Relaxed structures from a DFT study of SOCl2 adsorbed on bare Ir(111)

They can include metastable forms and reference structures, such as a clean host or a free molecule. Learned potentials proposed many of the starting structures, and made any amorphous part.

A slab (Cl2Ir64OS), relaxed in r2SCAN+rVV10 with the first 32 atoms held:
68
Lattice="10.8437 0 0 -5.4218 9.3909 0 0 0 28" pbc="T T F"
Ir 0 1.565 5
Ir 2.711 1.565 5
Ir 5.422 1.565 5
Ir 8.133 1.565 5
Ir -1.355 3.913 5
Ir 1.355 3.913 5
Ir 4.066 3.913 5
Ir 6.777 3.913 5
Ir -2.711 6.261 5
Ir 0 6.261 5
Ir 2.711 6.261 5
Ir 5.422 6.261 5
Ir -4.066 8.608 5
Ir -1.355 8.608 5
Ir 1.355 8.608 5
Ir 4.066 8.608 5
Ir 1.355 0.783 7.213
Ir 4.066 0.783 7.213
Ir 6.777 0.783 7.213
Ir 9.488 0.783 7.213
Ir 0 3.13 7.213
Ir 2.711 3.13 7.213
Ir 5.422 3.13 7.213
Ir 8.133 3.13 7.213
Ir -1.355 5.478 7.213
Ir 1.355 5.478 7.213
Ir 4.066 5.478 7.213
Ir 6.777 5.478 7.213
Ir -2.711 7.826 7.213
Ir 0 7.826 7.213
Ir 2.711 7.826 7.213
Ir 5.422 7.826 7.213
Ir 5.425 0.012 9.428
Ir 1.358 2.346 9.383
Ir 4.074 2.34 9.387
Ir 6.782 2.339 9.385
Ir -1.348 2.367 9.42
Ir 0.001 4.701 9.397
Ir 2.735 4.683 9.418
Ir 5.428 4.689 9.383
Ir 8.123 4.684 9.416
Ir -4.038 7.028 9.414
Ir -1.35 7.042 9.405
Ir 1.351 7.043 9.391
Ir 4.074 7.045 9.377
Ir -5.41 9.389 9.387
Ir -2.685 9.379 9.415
Ir 2.715 9.385 9.384
Ir 8.161 1.526 11.548
Ir 6.778 3.906 11.547
Ir 5.414 6.294 11.55
Ir 5.427 1.548 11.572
Ir 0.007 1.562 11.562
Ir 2.674 1.561 11.556
Ir -1.349 3.906 11.613
Ir 1.361 3.896 11.559
Ir 4.022 3.928 11.585
Ir -2.74 6.249 11.604
Ir 0.081 6.268 11.616
Ir 2.767 6.252 11.562
Ir -4.08 8.613 11.561
Ir -1.408 8.64 11.616
Ir 4.082 8.611 11.557
Ir 1.409 8.6 11.658
Cl 5.41 3.099 13.492
S 0.413 7.613 13.452
Cl -2.055 5.067 13.643
O -0.966 8.372 13.64

A slab (Cl2Ir64OS), relaxed in r2SCAN+rVV10 with the first 32 atoms held:
68
Lattice="10.8437 0 0 -5.4218 9.3909 0 0 0 28" pbc="T T F"
Ir 0 1.565 5
Ir 2.711 1.565 5
Ir 5.422 1.565 5
Ir 8.133 1.565 5
Ir -1.355 3.913 5
Ir 1.355 3.913 5
Ir 4.066 3.913 5
Ir 6.777 3.913 5
Ir -2.711 6.261 5
Ir 0 6.261 5
Ir 2.711 6.261 5
Ir 5.422 6.261 5
Ir -4.066 8.608 5
Ir -1.355 8.608 5
Ir 1.355 8.608 5
Ir 4.066 8.608 5
Ir 1.355 0.783 7.213
Ir 4.066 0.783 7.213
Ir 6.777 0.783 7.213
Ir 9.488 0.783 7.213
Ir 0 3.13 7.213
Ir 2.711 3.13 7.213
Ir 5.422 3.13 7.213
Ir 8.133 3.13 7.213
Ir -1.355 5.478 7.213
Ir 1.355 5.478 7.213
Ir 4.066 5.478 7.213
Ir 6.777 5.478 7.213
Ir -2.711 7.826 7.213
Ir 0 7.826 7.213
Ir 2.711 7.826 7.213
Ir 5.422 7.826 7.213
Ir 1.358 2.347 9.384
Ir -1.346 2.352 9.382
Ir 4.069 2.355 9.395
Ir 6.789 2.36 9.396
Ir -2.702 4.695 9.404
Ir 0.002 4.697 9.396
Ir 2.718 4.686 9.402
Ir 5.429 4.696 9.373
Ir -4.065 7.04 9.421
Ir -1.35 7.043 9.399
Ir 1.344 7.027 9.408
Ir 4.086 7.037 9.402
Ir -5.399 9.38 9.421
Ir -2.708 9.386 9.384
Ir -0.015 9.375 9.404
Ir 2.72 9.388 9.386
Ir 5.442 1.54 11.541
Ir 2.703 1.599 11.541
Ir 8.142 1.549 11.558
Ir -0.011 1.583 11.561
Ir 1.368 3.896 11.558
Ir 4.052 3.909 11.581
Ir 6.743 3.868 11.592
Ir -2.705 6.213 11.605
Ir 0.066 6.281 11.615
Ir 2.707 6.279 11.551
Ir 5.399 6.269 11.587
Ir -4.067 8.633 11.606
Ir -1.35 8.647 11.598
Ir 1.371 8.618 11.555
Ir 4.055 8.62 11.562
Ir -1.359 3.877 11.664
S -1.743 5.242 13.451
Cl 5.471 4.747 13.566
O -0.389 6.042 13.64
Cl -2.704 8.774 13.63

A slab (Cl2Ir64OS), relaxed in r2SCAN+rVV10 with the first 32 atoms held:
68
Lattice="10.8437 0 0 -5.4218 9.3909 0 0 0 28" pbc="T T F"
Ir 0 1.565 5
Ir 2.711 1.565 5
Ir 5.422 1.565 5
Ir 8.133 1.565 5
Ir -1.355 3.913 5
Ir 1.355 3.913 5
Ir 4.066 3.913 5
Ir 6.777 3.913 5
Ir -2.711 6.261 5
Ir 0 6.261 5
Ir 2.711 6.261 5
Ir 5.422 6.261 5
Ir -4.066 8.608 5
Ir -1.355 8.608 5
Ir 1.355 8.608 5
Ir 4.066 8.608 5
Ir 1.355 0.783 7.213
Ir 4.066 0.783 7.213
Ir 6.777 0.783 7.213
Ir 9.488 0.783 7.213
Ir 0 3.13 7.213
Ir 2.711 3.13 7.213
Ir 5.422 3.13 7.213
Ir 8.133 3.13 7.213
Ir -1.355 5.478 7.213
Ir 1.355 5.478 7.213
Ir 4.066 5.478 7.213
Ir 6.777 5.478 7.213
Ir -2.711 7.826 7.213
Ir 0 7.826 7.213
Ir 2.711 7.826 7.213
Ir 5.422 7.826 7.213
Ir 1.348 2.344 9.384
Ir 4.07 2.346 9.381
Ir 6.8 2.334 9.412
Ir 9.488 2.344 9.396
Ir -2.702 4.715 9.423
Ir 0.004 4.71 9.414
Ir 2.716 4.695 9.387
Ir 5.428 4.694 9.381
Ir -4.064 7.043 9.383
Ir -1.345 7.038 9.396
Ir 1.363 7.042 9.387
Ir 4.069 7.05 9.389
Ir -5.407 9.385 9.424
Ir -2.705 9.387 9.383
Ir -0.002 9.373 9.429
Ir 2.705 9.386 9.429
Ir 2.717 1.604 11.55
Ir 2.758 6.239 11.542
Ir 5.404 1.594 11.558
Ir 8.075 1.603 11.613
Ir -1.346 3.923 11.557
Ir 1.358 3.886 11.556
Ir 4.073 3.905 11.558
Ir 6.764 3.919 11.559
Ir -2.714 6.207 11.589
Ir 0.049 6.221 11.602
Ir 5.407 6.231 11.551
Ir -4.058 8.601 11.571
Ir 1.358 8.589 11.595
Ir -1.355 8.661 11.555
Ir 0.023 1.567 11.66
Ir 4.096 8.587 11.655
S 9.86 0.57 13.457
Cl -2.734 7.819 13.494
Cl 0.79 7.391 13.631
O 8.498 1.351 13.651

A slab (Cl2Ir64OS), relaxed in r2SCAN+rVV10 with the first 32 atoms held:
68
Lattice="10.8437 0 0 -5.4218 9.3909 0 0 0 28" pbc="T T F"
Ir 0 1.565 5
Ir 2.711 1.565 5
Ir 5.422 1.565 5
Ir 8.133 1.565 5
Ir -1.355 3.913 5
Ir 1.355 3.913 5
Ir 4.066 3.913 5
Ir 6.777 3.913 5
Ir -2.711 6.261 5
Ir 0 6.261 5
Ir 2.711 6.261 5
Ir 5.422 6.261 5
Ir -4.066 8.608 5
Ir -1.355 8.608 5
Ir 1.355 8.608 5
Ir 4.066 8.608 5
Ir 1.355 0.783 7.213
Ir 4.066 0.783 7.213
Ir 6.777 0.783 7.213
Ir 9.488 0.783 7.213
Ir 0 3.13 7.213
Ir 2.711 3.13 7.213
Ir 5.422 3.13 7.213
Ir 8.133 3.13 7.213
Ir -1.355 5.478 7.213
Ir 1.355 5.478 7.213
Ir 4.066 5.478 7.213
Ir 6.777 5.478 7.213
Ir -2.711 7.826 7.213
Ir 0 7.826 7.213
Ir 2.711 7.826 7.213
Ir 5.422 7.826 7.213
Ir 5.437 0.009 9.382
Ir 8.136 0.002 9.383
Ir 4.08 2.344 9.407
Ir 6.783 2.348 9.399
Ir 9.487 2.342 9.382
Ir 1.367 2.366 9.413
Ir 0.005 4.697 9.384
Ir 2.73 4.685 9.422
Ir 5.427 4.69 9.387
Ir 8.118 4.682 9.41
Ir -4.062 7.039 9.383
Ir -1.324 7.048 9.431
Ir 4.051 7.029 9.414
Ir 1.36 7.052 9.393
Ir -5.414 9.388 9.383
Ir -2.684 9.379 9.409
Ir -2.714 6.253 11.55
Ir 5.439 6.3 11.549
Ir 5.419 1.53 11.625
Ir -0.002 1.556 11.559
Ir 2.686 1.56 11.555
Ir 8.181 1.567 11.552
Ir -1.373 3.891 11.558
Ir 1.346 3.86 11.586
Ir 4.095 3.9 11.596
Ir 6.793 3.931 11.614
Ir -0.031 6.256 11.572
Ir 2.744 6.295 11.581
Ir -4.088 8.614 11.554
Ir -1.415 8.584 11.625
Ir 1.375 8.619 11.648
Ir 4.086 8.62 11.56
S 5.837 0.225 13.457
Cl 1.356 5.468 13.483
Cl 5.409 4.154 13.637
O -0.953 8.833 13.647

A slab (Cl2Ir64OS), relaxed in r2SCAN+rVV10 with the first 32 atoms held:
68
Lattice="10.8437 0 0 -5.4218 9.3909 0 0 0 28" pbc="T T F"
Ir 0 1.565 5
Ir 2.711 1.565 5
Ir 5.422 1.565 5
Ir 8.133 1.565 5
Ir -1.355 3.913 5
Ir 1.355 3.913 5
Ir 4.066 3.913 5
Ir 6.777 3.913 5
Ir -2.711 6.261 5
Ir 0 6.261 5
Ir 2.711 6.261 5
Ir 5.422 6.261 5
Ir -4.066 8.608 5
Ir -1.355 8.608 5
Ir 1.355 8.608 5
Ir 4.066 8.608 5
Ir 1.355 0.783 7.213
Ir 4.066 0.783 7.213
Ir 6.777 0.783 7.213
Ir 9.488 0.783 7.213
Ir 0 3.13 7.213
Ir 2.711 3.13 7.213
Ir 5.422 3.13 7.213
Ir 8.133 3.13 7.213
Ir -1.355 5.478 7.213
Ir 1.355 5.478 7.213
Ir 4.066 5.478 7.213
Ir 6.777 5.478 7.213
Ir -2.711 7.826 7.213
Ir 0 7.826 7.213
Ir 2.711 7.826 7.213
Ir 5.422 7.826 7.213
Ir 2.702 0.003 9.385
Ir 1.359 2.342 9.387
Ir 4.08 2.327 9.415
Ir 6.777 2.343 9.378
Ir 9.477 2.328 9.416
Ir -2.705 4.698 9.377
Ir 0.007 4.698 9.384
Ir 2.717 4.711 9.415
Ir 5.426 4.696 9.387
Ir 4.075 7.041 9.389
Ir -4.057 7.051 9.394
Ir -1.355 7.06 9.403
Ir 1.366 7.058 9.425
Ir -0.009 9.377 9.406
Ir 2.719 9.383 9.399
Ir 5.415 9.38 9.421
Ir 5.473 6.239 11.542
Ir -0.019 1.596 11.556
Ir 5.405 1.611 11.566
Ir 8.168 1.601 11.585
Ir -1.35 3.918 11.559
Ir 1.346 3.924 11.558
Ir 4.064 3.898 11.556
Ir 6.785 3.94 11.552
Ir -2.699 6.231 11.55
Ir -0.007 6.224 11.558
Ir 2.735 6.229 11.612
Ir -1.329 8.563 11.607
Ir 1.337 8.591 11.554
Ir 4.098 8.583 11.595
Ir 2.699 1.592 11.665
Ir -4.058 8.596 11.66
S 2.319 0.231 13.46
Cl 6.761 0.816 13.475
Cl 3.478 7.372 13.635
O -1.731 8.841 13.634

A slab (Cl2Ir64OS), relaxed in rev-vdW-DF2 with the first 32 atoms held:
68
Lattice="10.9141 0 0 -5.4571 9.4519 0 0 0 28.182" pbc="T T F"
Ir 0 1.575 5.033
Ir 2.729 1.575 5.033
Ir 5.457 1.575 5.033
Ir 8.186 1.575 5.033
Ir -1.364 3.938 5.033
Ir 1.364 3.938 5.033
Ir 4.092 3.938 5.033
Ir 6.821 3.938 5.033
Ir -2.729 6.302 5.033
Ir 0 6.302 5.033
Ir 2.729 6.302 5.033
Ir 5.457 6.302 5.033
Ir -4.092 8.664 5.033
Ir -1.364 8.664 5.033
Ir 1.364 8.664 5.033
Ir 4.092 8.664 5.033
Ir 1.364 0.788 7.26
Ir 4.092 0.788 7.26
Ir 6.821 0.788 7.26
Ir 9.55 0.788 7.26
Ir 0 3.15 7.26
Ir 2.729 3.15 7.26
Ir 5.457 3.15 7.26
Ir 8.186 3.15 7.26
Ir -1.364 5.514 7.26
Ir 1.364 5.514 7.26
Ir 4.092 5.514 7.26
Ir 6.821 5.514 7.26
Ir -2.729 7.877 7.26
Ir 0 7.877 7.26
Ir 2.729 7.877 7.26
Ir 5.457 7.877 7.26
Ir -1.358 2.361 9.446
Ir 1.368 2.356 9.439
Ir 4.095 2.363 9.444
Ir 6.826 2.367 9.444
Ir -1.365 7.087 9.449
Ir 1.37 7.084 9.448
Ir 5.458 0.017 9.475
Ir 2.754 4.711 9.473
Ir 5.465 4.739 9.474
Ir 8.17 4.725 9.477
Ir 0.005 4.75 9.471
Ir -4.087 7.09 9.45
Ir 4.114 7.08 9.468
Ir -5.442 9.439 9.451
Ir -2.704 9.434 9.476
Ir 2.719 9.433 9.469
Ir 0.006 1.576 11.634
Ir 2.69 1.58 11.63
Ir 5.464 1.566 11.643
Ir 8.227 1.567 11.628
Ir -1.35 3.931 11.635
Ir 1.354 3.921 11.637
Ir 6.88 3.928 11.644
Ir 2.731 6.288 11.626
Ir -1.374 8.7 11.642
Ir 4.089 8.686 11.632
Ir 4.038 3.944 11.658
Ir -2.726 6.284 11.722
Ir 0.012 6.252 11.66
Ir 5.411 6.298 11.686
Ir -4.109 8.693 11.747
Ir 1.417 8.679 11.655
S -3.684 7.32 13.547
Cl 5.463 3.129 13.568
Cl 0.055 7.87 13.579
O 5.846 6.523 13.72

A slab (Cl2Ir64OS), relaxed in vdW-DF2 with the first 32 atoms held:
68
Lattice="11.2731 0 0 -5.6365 9.7628 0 0 0 29.1088" pbc="T T F"
Ir 0 1.627 5.198
Ir 2.818 1.627 5.198
Ir 5.637 1.627 5.198
Ir 8.455 1.627 5.198
Ir -1.409 4.068 5.198
Ir 1.409 4.068 5.198
Ir 4.227 4.068 5.198
Ir 7.045 4.068 5.198
Ir -2.818 6.509 5.198
Ir 0 6.509 5.198
Ir 2.818 6.509 5.198
Ir 5.637 6.509 5.198
Ir -4.227 8.949 5.198
Ir -1.409 8.949 5.198
Ir 1.409 8.949 5.198
Ir 4.227 8.949 5.198
Ir 1.409 0.814 7.499
Ir 4.227 0.814 7.499
Ir 7.045 0.814 7.499
Ir 9.864 0.814 7.499
Ir 0 3.254 7.499
Ir 2.818 3.254 7.499
Ir 5.637 3.254 7.499
Ir 8.455 3.254 7.499
Ir -1.409 5.695 7.499
Ir 1.409 5.695 7.499
Ir 4.227 5.695 7.499
Ir 7.045 5.695 7.499
Ir -2.818 8.136 7.499
Ir 0 8.136 7.499
Ir 2.818 8.136 7.499
Ir 5.637 8.136 7.499
Ir -1.406 2.442 9.75
Ir 1.404 2.438 9.738
Ir 4.227 2.443 9.748
Ir 7.048 2.451 9.749
Ir 5.635 0.029 9.791
Ir -0.001 4.922 9.785
Ir 2.846 4.864 9.781
Ir 5.645 4.902 9.787
Ir 8.43 4.888 9.797
Ir -4.222 7.328 9.752
Ir -1.413 7.322 9.756
Ir 1.413 7.32 9.752
Ir 4.254 7.314 9.779
Ir -2.8 9.745 9.771
Ir 2.799 9.739 9.785
Ir -5.622 9.75 9.758
Ir 0.007 1.626 12.013
Ir 2.767 1.633 12.007
Ir 5.638 1.61 12.025
Ir 8.502 1.619 12.005
Ir 1.389 4.045 12.016
Ir -1.396 4.066 12.016
Ir 4.149 4.071 12.032
Ir 7.117 4.056 12.021
Ir 0.014 6.458 12.047
Ir 2.819 6.492 11.996
Ir -1.439 9.006 11.991
Ir 1.466 8.964 12.041
Ir 4.221 8.977 12.011
Ir -2.814 6.498 12.129
Ir 5.569 6.495 12.07
Ir -4.244 8.985 12.161
S -3.815 7.561 13.997
Cl 5.665 3.172 14.073
O 6.054 6.749 14.144
Cl 0.236 8.022 14.116
